Relaxed point defects in LuIn3O6 (Ia-3)

Each is one defect in a periodic cell, named by the atoms that it adds and removes. Nearby atoms may have rearranged, and its site needn't be the most stable one. Unless it was free, the lattice is the bulk crystal's, which may come from another functional.

One interstitial In atom (In25Lu8O48, charge +1), loosely relaxed in r2SCAN:
81
Lattice="0 0 -10.226 0 10.226 0 10.226 0 0" pbc="T T T"
In 5.141 2.575 -9.92
In 10.223 7.681 -9.901
O 6.737 3.901 -9.123
O 1.546 6.304 -9.126
O 4.052 8.647 -9.078
O 8.656 9.033 -9.076
In 1.244 1.238 -8.987
O 3.469 1.236 -9.041
O 9.234 1.583 -9.031
O 1.192 3.464 -8.99
O 6.204 6.667 -9.043
O 6.307 1.1 -8.684
O 3.987 4.067 -8.707
O 9.019 6.22 -8.665
O 1.195 9.229 -8.642
Lu 7.659 2.533 -7.656
In 0.31 5.138 -7.652
In 5.506 5.126 -7.672
Lu 7.618 7.633 -7.684
Lu 2.573 7.658 -7.695
In 4.785 10.214 -7.669
In 9.739 10.023 -7.432
Lu 2.883 2.882 -7.345
O 1.239 1.188 -6.762
O 9.018 3.984 -6.695
O 3.902 6.189 -6.717
O 6.3 9.111 -6.691
O 6.192 3.51 -6.327
O 1.106 6.735 -6.326
O 8.648 1.149 -6.178
O 4.069 1.52 -6.243
O 1.522 3.985 -6.159
O 6.667 6.293 -6.214
O 9.005 8.522 -6.212
O 3.534 9.016 -6.242
In 5.104 7.66 -5.458
In 10.216 2.557 -5.443
In 2.576 0.307 -5.089
In 7.662 4.769 -5.125
In 2.557 5.504 -5.101
In 7.615 9.845 -5.071
In 5.129 2.554 -4.723
In 0 7.653 -4.742
O 6.67 1.185 -4.025
O 3.513 3.9 -4.038
O 8.636 6.309 -4.026
O 1.566 9.016 -4.006
O 1.102 1.543 -3.922
O 9.115 3.536 -3.929
O 4.015 6.665 -3.933
O 6.204 8.632 -3.919
O 6.296 4.012 -3.562
O 1.187 6.201 -3.561
O 3.904 1.104 -3.492
O 9.026 9.127 -3.518
Lu 7.636 2.542 -2.612
Lu 2.534 2.572 -2.571
In 4.772 5.102 -2.567
In 9.848 5.155 -2.613
Lu 2.545 7.615 -2.594
Lu 7.666 7.664 -2.564
In 5.489 10.223 -2.576
In 0.329 10.22 -2.546
O 4.019 9.001 -1.708
O 9.035 1.151 -1.57
O 1.151 4.049 -1.579
O 6.312 6.201 -1.594
O 6.222 1.562 -1.211
O 3.987 3.532 -1.211
O 8.524 4.015 -1.224
O 9.13 6.709 -1.204
O 1.154 8.656 -1.193
O 3.538 6.298 -1.116
O 6.71 9.023 -1.1
O 1.587 1.194 -0.997
In 10.025 2.796 -0.487
In 5.158 7.612 -0.382
In 2.802 9.738 -0.207
In 7.682 0.326 -0.007
In 2.56 4.784 -0.013
In 7.655 5.485 -0.004

One interstitial In atom (In25Lu8O48, charge +2, atomic moments summing to 0.7 μB), loosely relaxed in r2SCAN:
81
Lattice="0 0 -10.226 0 10.226 0 10.226 0 0" pbc="T T T"
In 5.147 2.58 -9.922
In 10.221 7.68 -9.905
O 6.744 3.9 -9.124
O 1.543 6.298 -9.124
O 4.047 8.651 -9.08
O 8.666 9.04 -9.073
In 1.248 1.245 -8.982
O 3.449 1.228 -9.036
O 9.263 1.578 -9.03
O 1.194 3.446 -8.998
O 6.205 6.669 -9.044
O 6.301 1.102 -8.687
O 3.991 4.061 -8.709
O 9.023 6.224 -8.667
O 1.2 9.26 -8.649
Lu 7.66 2.531 -7.656
In 5.51 5.129 -7.677
Lu 7.616 7.632 -7.683
Lu 2.574 7.657 -7.696
In 4.784 10.212 -7.666
In 0.307 5.144 -7.646
In 9.735 10.021 -7.427
Lu 2.886 2.884 -7.342
O 1.231 1.192 -6.781
O 9.02 3.982 -6.701
O 3.899 6.187 -6.72
O 6.3 9.113 -6.693
O 6.19 3.507 -6.33
O 1.105 6.741 -6.326
O 8.653 1.146 -6.183
O 4.064 1.518 -6.239
O 1.52 3.988 -6.165
O 6.666 6.29 -6.217
O 9.009 8.523 -6.212
O 3.529 9.018 -6.244
In 5.104 7.658 -5.459
In 10.214 2.561 -5.445
In 2.582 0.305 -5.082
In 7.661 4.767 -5.126
In 2.553 5.506 -5.099
In 7.615 9.844 -5.071
In 5.131 2.55 -4.72
In 10.223 7.651 -4.738
O 6.672 1.183 -4.023
O 3.51 3.897 -4.039
O 8.636 6.305 -4.028
O 1.563 9.02 -4.002
O 1.105 1.54 -3.928
O 9.115 3.534 -3.929
O 4.013 6.663 -3.936
O 6.201 8.633 -3.922
O 6.293 4.01 -3.564
O 1.186 6.204 -3.558
O 3.903 1.103 -3.486
O 9.024 9.127 -3.516
Lu 7.635 2.544 -2.612
Lu 2.533 2.571 -2.569
In 4.77 5.101 -2.568
In 9.847 5.156 -2.615
Lu 2.547 7.615 -2.594
Lu 7.661 7.658 -2.569
In 5.492 10.22 -2.577
In 0.324 10.219 -2.547
O 4.017 9.007 -1.704
O 9.042 1.155 -1.562
O 1.149 4.044 -1.576
O 6.308 6.199 -1.594
O 6.226 1.559 -1.207
O 3.985 3.526 -1.209
O 8.526 4.015 -1.22
O 9.13 6.71 -1.206
O 1.157 8.664 -1.187
O 3.536 6.297 -1.114
O 6.713 9.021 -1.1
O 1.581 1.197 -0.967
In 10.025 2.8 -0.493
In 5.158 7.612 -0.383
In 2.803 9.733 -0.205
In 7.682 0.321 -0.009
In 2.564 4.781 -0.015
In 7.653 5.489 -0.006

O in place of one Lu atom (In24Lu7O49, charge +1, atomic moments summing to 1.7 μB), loosely relaxed in r2SCAN:
80
Lattice="0 0 -10.226 0 10.226 0 10.226 0 0" pbc="T T T"
In 2.545 4.721 -10.171
In 5.125 2.636 -9.882
In 10.201 7.662 -9.905
O 3.656 1.15 -9.195
O 1.551 6.385 -9.156
O 8.626 9.002 -9.16
O 0.976 3.666 -9.114
O 6.751 3.925 -9.091
O 9.111 1.547 -9.037
O 6.161 6.69 -9.021
O 3.988 8.756 -9.012
O 3.972 4.026 -8.763
O 8.98 6.225 -8.671
O 6.317 1.111 -8.635
O 1.195 9.189 -8.585
In 0.285 5.096 -7.786
In 9.799 10.186 -7.765
Lu 7.68 2.566 -7.676
In 5.42 5.069 -7.668
Lu 2.549 7.661 -7.674
Lu 7.626 7.654 -7.678
In 4.782 0.059 -7.584
O 2.061 2.539 -7.152
O 1.339 1.425 -6.775
O 3.913 6.209 -6.69
O 6.328 9.129 -6.661
O 9.085 3.987 -6.63
O 1.622 3.606 -6.362
O 6.252 3.533 -6.303
O 1.127 6.461 -6.313
O 9.166 8.599 -6.347
O 8.769 1.12 -6.249
O 4.095 1.411 -6.158
O 6.659 6.297 -6.225
O 3.518 8.961 -6.186
In 5.125 7.666 -5.44
In 10.086 2.522 -5.347
In 7.639 4.791 -5.099
In 2.637 5.501 -5.1
In 7.673 9.863 -5.097
In 2.702 0.307 -5.003
In 5.124 2.564 -4.771
In 0.008 7.622 -4.795
O 3.476 3.908 -4.084
O 6.729 1.201 -4.015
O 1.115 1.523 -3.995
O 8.646 6.307 -4.016
O 1.579 9.012 -4.019
O 9.083 3.556 -3.871
O 4.024 6.687 -3.889
O 6.202 8.665 -3.904
O 1.196 6.215 -3.561
O 9.033 9.103 -3.565
O 6.264 4.013 -3.544
O 3.939 1.127 -3.434
Lu 2.529 2.583 -2.565
Lu 7.653 7.667 -2.556
In 0.317 10.218 -2.569
Lu 7.625 2.572 -2.521
In 4.753 5.109 -2.525
In 9.879 5.132 -2.536
Lu 2.54 7.649 -2.524
In 5.456 10.224 -2.522
O 9.016 1.107 -1.584
O 1.183 4.015 -1.604
O 6.294 6.223 -1.565
O 3.893 9.11 -1.554
O 4.004 3.523 -1.264
O 6.206 1.575 -1.161
O 9.114 6.695 -1.212
O 1.078 8.672 -1.182
O 1.55 1.205 -1.121
O 8.626 3.935 -1.109
O 3.518 6.293 -1.076
O 6.664 9.026 -1.102
In 10.203 2.567 -0.35
In 5.079 7.673 -0.328
In 7.639 0.339 -0.013
In 7.641 5.466 -0.012
In 2.499 9.897 -0.023

O in place of one Lu atom (In24Lu7O49, charge -1), loosely relaxed in r2SCAN:
80
Lattice="0 0 -10.226 0 10.226 0 10.226 0 0" pbc="T T T"
In 2.532 4.699 -10.172
In 7.695 5.435 -10.222
In 5.076 2.518 -9.862
In 0.01 7.639 -9.876
O 3.723 1.03 -9.272
O 0.984 3.687 -9.147
O 6.706 3.908 -9.135
O 1.617 6.348 -9.116
O 3.981 8.52 -9.067
O 8.647 9.009 -9.131
O 9.125 1.546 -9.04
O 6.231 6.667 -9.044
O 3.995 4.005 -8.691
O 9.055 6.204 -8.65
O 1.182 9.121 -8.674
O 6.36 1.088 -8.629
In 4.763 10.15 -7.84
Lu 7.689 2.564 -7.693
In 0.394 5.035 -7.682
In 5.452 5.112 -7.661
Lu 7.681 7.636 -7.682
Lu 2.522 7.685 -7.661
In 9.875 10.22 -7.685
O 3.203 3.092 -6.986
O 9.038 4.003 -6.688
O 3.921 6.266 -6.677
O 6.276 9.097 -6.731
O 1.038 0.94 -6.506
O 3.809 2.006 -6.441
O 6.228 3.532 -6.304
O 1.101 6.665 -6.31
O 9.086 8.625 -6.301
O 3.576 9.186 -6.283
O 8.561 1.189 -6.234
O 6.684 6.291 -6.218
O 1.51 3.912 -6.084
In 0.009 2.491 -5.483
In 5.108 7.689 -5.471
In 2.434 0.323 -5.135
In 7.699 4.759 -5.128
In 2.573 5.447 -5.111
In 7.649 9.878 -5.136
In 10.214 7.654 -4.783
In 5.141 2.635 -4.734
O 6.658 1.197 -4.015
O 3.568 3.937 -3.974
O 8.65 6.298 -4.009
O 1.564 8.981 -4.005
O 9.108 3.508 -3.946
O 4.006 6.704 -3.929
O 6.22 8.66 -3.938
O 1.074 1.556 -3.843
O 3.911 1.103 -3.722
O 1.183 6.207 -3.552
O 6.326 4.027 -3.521
O 9.017 9.122 -3.54
In 5.429 0.003 -2.58
Lu 2.553 2.54 -2.559
Lu 7.679 2.54 -2.552
In 9.888 5.079 -2.579
Lu 7.674 7.665 -2.556
In 4.763 5.104 -2.528
Lu 2.538 7.631 -2.545
In 0.326 10.209 -2.543
O 1.208 3.98 -1.656
O 9.021 1.09 -1.56
O 6.31 6.212 -1.578
O 3.908 9.108 -1.627
O 6.203 1.556 -1.215
O 4.006 3.514 -1.194
O 9.126 6.676 -1.205
O 1.094 8.641 -1.198
O 1.566 1.182 -1.108
O 8.652 3.912 -1.135
O 3.525 6.257 -1.107
O 6.674 9.017 -1.112
In 5.106 7.628 -0.368
In 0.017 2.545 -0.328
In 7.664 0.327 -0.004
In 2.533 9.879 -0.008

O in place of one Lu atom (In24Lu7O49, charge -3), loosely relaxed in r2SCAN:
80
Lattice="0 0 -10.226 0 10.226 0 10.226 0 0" pbc="T T T"
In 2.529 4.727 -10.173
In 7.673 5.431 -10.21
In 10.223 7.655 -9.904
In 5.017 2.567 -9.849
O 3.663 1.058 -9.254
O 8.642 9.019 -9.157
O 1.005 3.655 -9.131
O 6.719 3.899 -9.109
O 1.563 6.354 -9.145
O 6.24 6.701 -9.067
O 3.947 8.525 -9.092
O 9.055 1.583 -9.019
O 6.34 1.042 -8.763
O 4.011 4.155 -8.821
O 9.053 6.196 -8.668
O 1.155 9.134 -8.701
In 4.766 10.129 -7.868
In 9.854 0.036 -7.694
In 0.366 5.01 -7.678
In 5.4 5.13 -7.686
Lu 7.699 7.635 -7.688
Lu 2.483 7.686 -7.678
Lu 7.495 2.491 -7.604
O 6.294 9.026 -6.776
O 8.933 3.975 -6.743
O 3.875 6.267 -6.689
O 1.034 0.996 -6.574
O 3.774 1.899 -6.272
O 6.165 3.659 -6.261
O 1.046 6.747 -6.334
O 9.064 8.673 -6.311
O 3.497 9.084 -6.284
O 5.13 1.134 -6.228
O 8.545 1.195 -6.209
O 6.663 6.333 -6.233
O 1.4 4.026 -6.088
In 0.009 2.554 -5.537
In 5.062 7.71 -5.507
In 2.507 0.435 -5.214
In 7.672 4.79 -5.154
In 7.566 9.905 -5.155
In 2.519 5.451 -5.145
In 10.209 7.725 -4.795
In 5.111 2.646 -4.7
O 9.09 3.553 -3.956
O 3.523 3.978 -3.973
O 8.631 6.333 -4.034
O 1.572 9.075 -4.031
O 6.718 1.202 -3.922
O 1.053 1.611 -3.892
O 3.984 6.72 -3.947
O 6.176 8.669 -3.947
O 3.895 1.135 -3.561
O 1.158 6.279 -3.555
O 6.314 4.061 -3.507
O 8.996 9.14 -3.549
In 0.323 0.035 -2.593
In 5.424 0.05 -2.554
Lu 2.512 2.577 -2.573
In 9.874 5.118 -2.597
Lu 2.538 7.694 -2.588
Lu 7.641 7.681 -2.584
Lu 7.669 2.585 -2.546
In 4.724 5.124 -2.546
O 9.027 1.127 -1.569
O 1.179 4.034 -1.639
O 6.29 6.222 -1.589
O 3.909 9.117 -1.608
O 3.986 3.519 -1.255
O 6.193 1.624 -1.209
O 9.09 6.702 -1.221
O 1.075 8.667 -1.232
O 1.534 1.208 -1.129
O 8.651 3.947 -1.129
O 3.49 6.3 -1.144
O 6.664 9.041 -1.137
In 5.087 7.635 -0.379
In 10.215 2.573 -0.296
In 7.666 0.358 -0.033
In 2.517 9.908 -0.021

O in place of one Lu atom (In24Lu7O49, charge -5), relaxed in r2SCAN:
80
Lattice="0 0 -10.226 0 10.226 0 10.226 0 0" pbc="T T T"
In 2.497 4.71 -10.198
In 7.649 5.423 -10.197
In 10.21 7.641 -9.922
In 5.042 2.572 -9.844
O 3.652 1.117 -9.25
O 1.55 6.347 -9.177
O 9.149 1.468 -9.068
O 0.977 3.651 -9.11
O 6.755 3.869 -9.089
O 6.268 6.697 -9.094
O 3.991 8.636 -9.107
O 8.629 8.983 -9.135
O 4.111 4.288 -9.023
O 1.159 9.147 -8.758
O 6.348 1.051 -8.679
O 9.056 6.205 -8.662
In 4.713 0.031 -7.729
Lu 7.711 2.49 -7.711
In 0.386 5.041 -7.653
Lu 7.646 7.591 -7.68
Lu 2.515 7.71 -7.735
In 9.912 10.189 -7.663
In 5.343 4.951 -7.522
O 4.017 6.51 -6.907
O 8.995 3.976 -6.793
O 6.295 9.076 -6.749
O 1.121 0.977 -6.576
O 1.138 6.752 -6.358
O 9.088 8.592 -6.31
O 8.638 1.117 -6.239
O 6.515 3.321 -6.209
O 4.054 4.043 -6.194
O 6.69 6.235 -6.225
O 3.436 8.99 -6.249
O 4.29 1.211 -6.117
O 1.218 4.109 -5.941
In 0.034 2.498 -5.516
In 5.071 7.702 -5.536
In 2.727 5.334 -5.291
In 2.576 0.383 -5.185
In 7.706 4.691 -5.159
In 7.612 9.869 -5.148
In 4.946 2.719 -4.894
In 0.031 7.644 -4.801
O 6.708 1.123 -3.953
O 8.623 6.264 -4.04
O 4.002 6.684 -3.996
O 6.186 8.621 -3.961
O 1.566 9.055 -4.022
O 1.049 1.548 -3.88
O 9.077 3.477 -3.933
O 3.329 4.01 -3.727
O 9.004 9.067 -3.551
O 3.868 1.132 -3.474
O 6.235 3.999 -3.539
O 1.124 6.274 -3.516
In 5.424 0.028 -2.58
Lu 7.592 2.544 -2.584
In 9.871 5.076 -2.616
Lu 2.548 7.642 -2.639
Lu 7.622 7.619 -2.605
In 0.307 10.207 -2.585
Lu 2.493 2.514 -2.522
In 4.693 5.064 -2.524
O 8.986 1.09 -1.597
O 1.123 3.987 -1.592
O 6.266 6.183 -1.602
O 3.917 9.083 -1.632
O 6.207 1.561 -1.173
O 3.98 3.429 -1.241
O 3.479 6.291 -1.154
O 9.07 6.673 -1.222
O 1.094 8.627 -1.243
O 6.675 8.999 -1.154
O 1.472 1.158 -1.081
O 8.596 3.914 -1.141
In 5.078 7.606 -0.355
In 10.192 2.56 -0.317
In 7.643 0.304 -0.018
In 2.565 9.908 -0.039

O in place of one Lu atom (In24Lu7O49, charge -2, atomic moments summing to 0.9 μB), loosely relaxed in r2SCAN:
80
Lattice="0 0 -10.226 0 10.226 0 10.226 0 0" pbc="T T T"
In 7.654 0.338 -10.218
In 2.521 4.723 -10.186
In 7.698 5.441 -10.207
In 5.053 2.572 -9.872
In 0.007 7.652 -9.873
O 3.723 1.053 -9.29
O 0.973 3.703 -9.145
O 6.754 3.9 -9.123
O 1.595 6.366 -9.132
O 3.99 8.539 -9.064
O 8.649 9.022 -9.123
O 9.123 1.552 -9.028
O 6.251 6.687 -9.048
O 4.06 4.186 -8.89
O 1.19 9.139 -8.674
O 6.353 1.083 -8.639
O 9.056 6.226 -8.64
In 4.753 10.168 -7.824
In 9.89 0.011 -7.671
Lu 7.662 2.549 -7.671
In 0.381 5.045 -7.657
In 5.431 5.1 -7.674
Lu 2.528 7.677 -7.671
Lu 7.675 7.652 -7.674
O 3.474 2.744 -6.925
O 8.968 4.016 -6.715
O 3.909 6.244 -6.676
O 6.27 9.109 -6.719
O 1.085 0.973 -6.533
O 4.066 1.619 -6.366
O 6.204 3.532 -6.291
O 1.095 6.756 -6.318
O 9.076 8.649 -6.293
O 3.558 9.103 -6.252
O 8.584 1.192 -6.214
O 6.667 6.297 -6.224
O 1.377 4.033 -6.057
In 0.034 2.535 -5.5
In 5.091 7.682 -5.47
In 2.454 0.312 -5.14
In 7.688 4.759 -5.138
In 2.547 5.437 -5.132
In 7.641 9.884 -5.13
In 10.207 7.667 -4.778
In 5.138 2.612 -4.715
O 6.663 1.191 -3.993
O 3.56 3.917 -4.018
O 8.632 6.307 -4.014
O 1.551 9.001 -3.992
O 1.056 1.551 -3.864
O 9.095 3.513 -3.944
O 3.993 6.687 -3.928
O 6.206 8.656 -3.932
O 3.896 1.082 -3.651
O 6.324 4.028 -3.523
O 1.167 6.229 -3.546
O 9.006 9.122 -3.53
In 5.425 0.009 -2.551
Lu 2.53 2.545 -2.583
In 9.878 5.085 -2.591
Lu 2.531 7.639 -2.551
Lu 7.657 7.664 -2.553
Lu 7.677 2.55 -2.546
In 4.748 5.093 -2.538
In 0.318 10.221 -2.545
O 1.198 3.993 -1.659
O 9.018 1.099 -1.553
O 6.3 6.207 -1.582
O 3.907 9.095 -1.612
O 4.01 3.479 -1.285
O 6.212 1.569 -1.198
O 9.116 6.684 -1.202
O 1.09 8.653 -1.197
O 1.555 1.192 -1.113
O 8.652 3.925 -1.137
O 3.513 6.267 -1.133
O 6.669 9.021 -1.109
In 5.096 7.611 -0.362
In 0.011 2.556 -0.318
In 2.538 9.894 -0.01

O in place of one Lu atom (In24Lu7O49, charge -4, atomic moments summing to 0.8 μB), loosely relaxed in r2SCAN:
80
Lattice="0 0 -10.226 0 10.226 0 10.226 0 0" pbc="T T T"
In 2.512 4.697 -10.187
In 7.664 5.422 -10.209
In 10.219 7.637 -9.909
In 5.033 2.553 -9.832
O 3.654 1.084 -9.272
O 1.565 6.339 -9.159
O 9.127 1.488 -9.075
O 0.957 3.652 -9.143
O 6.733 3.876 -9.12
O 6.239 6.663 -9.064
O 3.99 8.606 -9.076
O 8.625 8.985 -9.14
O 4.024 4.172 -8.893
O 6.343 1.066 -8.666
O 9.047 6.203 -8.661
O 1.156 9.122 -8.737
In 4.701 0.039 -7.718
Lu 7.704 2.518 -7.713
In 0.397 5.03 -7.671
Lu 7.641 7.609 -7.682
Lu 2.518 7.7 -7.707
In 9.891 10.197 -7.677
In 5.374 5.001 -7.596
O 9.002 3.992 -6.763
O 3.975 6.436 -6.8
O 6.282 9.09 -6.739
O 1.086 0.954 -6.575
O 6.443 3.421 -6.253
O 1.11 6.732 -6.35
O 9.073 8.605 -6.311
O 8.609 1.149 -6.24
O 4.174 1.335 -6.208
O 4.006 4.003 -6.223
O 6.672 6.255 -6.218
O 3.47 9.002 -6.234
O 1.328 4.024 -6.049
In 0.04 2.509 -5.529
In 5.077 7.707 -5.507
In 2.557 0.395 -5.197
In 7.711 4.718 -5.153
In 2.629 5.369 -5.223
In 7.614 9.882 -5.151
In 5.008 2.629 -4.857
In 0.02 7.661 -4.804
O 6.668 1.161 -3.989
O 8.639 6.283 -4.031
O 4.011 6.668 -3.971
O 1.568 9.044 -4.023
O 1.07 1.561 -3.887
O 9.092 3.486 -3.946
O 6.198 8.636 -3.943
O 3.428 3.972 -3.79
O 6.259 4.009 -3.557
O 1.165 6.238 -3.562
O 9.006 9.093 -3.558
O 3.88 1.107 -3.497
In 5.425 0.017 -2.566
Lu 7.612 2.545 -2.588
In 9.887 5.074 -2.617
Lu 2.548 7.638 -2.616
Lu 7.643 7.639 -2.588
In 0.32 10.217 -2.589
Lu 2.522 2.515 -2.527
In 4.722 5.074 -2.519
O 8.989 1.087 -1.604
O 1.154 3.987 -1.621
O 6.286 6.195 -1.59
O 3.918 9.07 -1.62
O 6.206 1.565 -1.183
O 3.995 3.466 -1.225
O 8.609 3.915 -1.156
O 9.096 6.667 -1.224
O 1.09 8.622 -1.24
O 1.493 1.153 -1.104
O 3.49 6.28 -1.136
O 6.671 9.002 -1.134
In 10.202 2.55 -0.339
In 5.078 7.61 -0.343
In 7.64 0.317 -0.01
In 2.553 9.888 -0.028

O in place of one In atom (In23Lu8O49, charge +1, atomic moments summing to 1.7 μB), loosely relaxed in r2SCAN:
80
Lattice="0 0 -10.226 0 10.226 0 10.226 0 0" pbc="T T T"
In 2.531 4.784 -10.215
In 2.583 9.878 -10.224
In 5.044 2.587 -9.918
In 0.033 7.647 -9.907
O 3.497 1.298 -9.286
O 9.017 1.551 -9.057
O 6.648 3.829 -9.124
O 1.568 6.317 -9.097
O 3.898 8.523 -9.137
O 8.649 8.998 -9.138
O 1.072 3.527 -9.025
O 6.218 6.642 -9.042
O 3.888 4.013 -8.657
O 9.026 6.18 -8.67
O 1.159 9.138 -8.661
O 6.334 0.87 -8.429
Lu 2.57 2.469 -7.705
In 0.377 5.111 -7.672
In 5.398 5.112 -7.672
Lu 7.722 7.587 -7.724
O 5.531 10.223 -7.672
In 9.857 10.225 -7.672
Lu 7.721 2.636 -7.62
Lu 2.567 7.753 -7.638
O 6.339 9.352 -6.916
O 1.158 1.085 -6.685
O 9.026 4.042 -6.674
O 3.888 6.21 -6.685
O 6.218 3.583 -6.302
O 1.07 6.695 -6.319
O 9.017 8.672 -6.287
O 8.649 1.226 -6.207
O 3.897 1.703 -6.204
O 1.569 3.907 -6.247
O 6.648 6.393 -6.22
O 3.497 8.927 -6.06
In 0.033 2.577 -5.437
In 5.044 7.637 -5.427
In 2.582 0.348 -5.121
In 7.648 4.801 -5.104
In 2.53 5.44 -5.129
In 7.766 9.964 -5.013
In 5.102 2.588 -4.752
In 10.223 7.669 -4.785
O 6.264 8.689 -4.051
O 6.686 1.217 -3.957
O 3.517 3.93 -3.998
O 8.654 6.303 -4.029
O 1.56 9.036 -4.021
O 1.118 1.57 -3.919
O 9.105 3.54 -3.914
O 4.002 6.663 -3.897
O 1.184 6.216 -3.554
O 3.932 1.119 -3.506
O 6.299 4.021 -3.536
O 9.055 9.106 -3.502
In 0.375 0 -2.558
In 5.452 0 -2.559
In 4.745 5.112 -2.558
In 9.894 5.112 -2.559
Lu 7.663 7.635 -2.589
Lu 2.545 7.663 -2.568
Lu 2.545 2.561 -2.549
Lu 7.662 2.59 -2.528
O 9.053 1.118 -1.615
O 1.184 4.009 -1.564
O 6.3 6.203 -1.583
O 3.932 9.106 -1.611
O 4.001 3.563 -1.22
O 9.105 6.685 -1.203
O 1.117 8.655 -1.199
O 6.686 9.008 -1.161
O 1.559 1.188 -1.097
O 6.264 1.535 -1.067
O 8.654 3.92 -1.089
O 3.517 6.297 -1.118
In 5.104 7.637 -0.365
In 10.224 2.555 -0.333
In 7.765 0.261 -0.104
In 7.647 5.422 -0.014

O in place of one In atom (In23Lu8O49, charge -1), loosely relaxed in r2SCAN:
80
Lattice="0 0 -10.226 0 10.226 0 10.226 0 0" pbc="T T T"
In 2.541 4.78 -10.206
In 2.616 9.868 -10.208
In 5.046 2.535 -9.887
In 0.044 7.647 -9.898
O 3.498 1.293 -9.29
O 3.825 8.426 -9.204
O 8.666 8.995 -9.15
O 6.656 3.824 -9.126
O 1.552 6.298 -9.094
O 9.049 1.567 -9.043
O 1.079 3.525 -9.025
O 6.223 6.627 -9.047
O 3.899 4.019 -8.655
O 9.018 6.181 -8.673
O 1.15 9.142 -8.653
O 6.435 0.887 -8.468
In 9.861 0.002 -7.671
Lu 2.604 2.444 -7.698
In 0.371 5.11 -7.672
In 5.406 5.113 -7.672
Lu 7.693 7.625 -7.729
O 5.58 10.18 -7.737
Lu 7.692 2.601 -7.611
Lu 2.589 7.775 -7.643
O 6.413 9.326 -6.875
O 1.154 1.088 -6.689
O 9.02 4.041 -6.671
O 3.897 6.205 -6.691
O 6.223 3.601 -6.295
O 1.068 6.694 -6.316
O 9.043 8.663 -6.296
O 8.668 1.232 -6.191
O 1.559 3.924 -6.25
O 6.656 6.4 -6.215
O 3.847 1.778 -6.144
O 3.468 8.913 -6.038
In 5.043 7.694 -5.463
In 0.046 2.58 -5.444
In 2.615 0.355 -5.132
In 7.651 4.808 -5.109
In 2.54 5.449 -5.138
In 7.713 9.953 -5.07
In 5.077 2.598 -4.751
In 0.004 7.689 -4.786
O 6.685 1.222 -3.973
O 3.493 3.95 -3.961
O 8.654 6.311 -4.023
O 6.255 8.68 -4.021
O 1.53 9.064 -4.003
O 1.116 1.588 -3.913
O 9.109 3.548 -3.912
O 4.016 6.672 -3.918
O 1.182 6.224 -3.556
O 3.937 1.125 -3.464
O 6.297 4.022 -3.535
O 9.023 9.123 -3.519
In 0.359 0 -2.556
In 5.462 0.002 -2.558
In 4.734 5.114 -2.56
In 9.899 5.115 -2.558
Lu 7.659 7.649 -2.582
Lu 2.555 7.685 -2.59
Lu 2.552 2.543 -2.529
Lu 7.662 2.579 -2.536
O 3.94 9.102 -1.652
O 9.028 1.107 -1.593
O 1.18 4.004 -1.56
O 6.295 6.205 -1.582
O 4.013 3.554 -1.201
O 3.493 6.274 -1.16
O 9.107 6.682 -1.204
O 1.118 8.639 -1.201
O 1.538 1.165 -1.106
O 6.256 1.549 -1.102
O 8.654 3.918 -1.093
O 6.685 9.006 -1.143
In 5.075 7.63 -0.363
In 0.007 2.54 -0.328
In 7.715 0.277 -0.047
In 7.649 5.419 -0.008

O in place of one In atom (In23Lu8O49, charge -3), loosely relaxed in r2SCAN:
80
Lattice="0 0 -10.226 0 10.226 0 10.226 0 0" pbc="T T T"
In 7.644 0.347 -10.182
In 2.627 4.778 -10.176
In 7.728 5.456 -10.189
O 3.369 1.888 -9.889
In 5.319 2.665 -9.888
In 0.007 7.602 -9.829
O 3.811 8.332 -9.195
O 1.578 6.258 -9.074
O 8.659 9.028 -9.13
O 9.174 1.554 -8.979
O 1.115 3.543 -9.009
O 6.82 3.971 -9.029
O 6.268 6.683 -9.034
O 3.123 0.8 -8.891
O 6.361 1.208 -8.753
O 4.02 4.088 -8.612
O 9.04 6.214 -8.603
O 1.125 9.008 -8.614
Lu 2.668 2.529 -7.699
Lu 7.631 7.745 -7.658
Lu 7.641 2.452 -7.595
In 0.36 5.081 -7.65
In 5.526 5.148 -7.614
Lu 2.613 7.714 -7.591
In 9.931 10.214 -7.645
O 1.197 1.111 -6.66
O 9.065 3.963 -6.656
O 3.962 6.2 -6.649
O 6.387 9.08 -6.581
O 6.261 3.548 -6.261
O 1.115 6.615 -6.275
O 9.186 8.629 -6.31
O 8.704 1.171 -6.152
O 1.612 3.896 -6.233
O 6.742 6.305 -6.189
O 3.877 1.781 -6.138
O 3.38 8.866 -5.964
In 5.116 7.764 -5.479
In 0.088 2.542 -5.432
In 2.625 0.374 -5.126
In 7.728 4.764 -5.116
In 2.606 5.397 -5.114
In 7.659 9.854 -5.116
In 0.035 7.65 -4.778
In 5.11 2.57 -4.728
O 6.72 1.191 -4.003
O 8.7 6.285 -3.972
O 1.513 9.061 -3.976
O 9.187 3.534 -3.901
O 3.518 3.895 -3.895
O 4.062 6.656 -3.939
O 1.184 1.605 -3.848
O 6.225 8.616 -3.841
O 3.97 1.085 -3.458
O 6.357 4.019 -3.534
O 1.229 6.178 -3.535
O 9.009 9.1 -3.538
Lu 7.716 2.546 -2.574
In 4.794 5.133 -2.58
Lu 2.592 7.665 -2.637
In 0.316 10.205 -2.575
In 9.958 5.071 -2.524
Lu 7.693 7.646 -2.535
In 5.501 10.211 -2.533
Lu 2.676 2.443 -2.342
O 9.013 1.083 -1.551
O 6.338 6.195 -1.552
O 3.933 9.091 -1.632
O 1.25 3.939 -1.522
O 6.259 1.597 -1.26
O 4.155 3.654 -1.187
O 3.512 6.299 -1.17
O 9.145 6.636 -1.173
O 1.065 8.504 -1.233
O 1.477 1.012 -1.11
O 8.691 3.89 -1.085
O 6.706 9.011 -1.086
In 0.043 2.499 -0.291
In 5.115 7.624 -0.347
In 2.494 9.629 -0.04
